Relaxed crystal structures

K2HfTe3 (P21/m), relaxed in r2SCAN+rVV10:
{"group": "P2_1/m", "cell": {"a": 8.488, "b": 4.269, "c": 11.398, "beta": 95.01}, "sites": [["K", "2e", 0.0793, 0.25, 0.1453], ["K", "2e", 0.7533, 0.25, 0.5193], ["Hf", "2e", 0.4014, 0.25, 0.827], ["Te", "2e", 0.1209, 0.25, 0.6909], ["Te", "2e", 0.4466, 0.25, 0.2945], ["Te", "2e", 0.6898, 0.25, 0.0115]]}
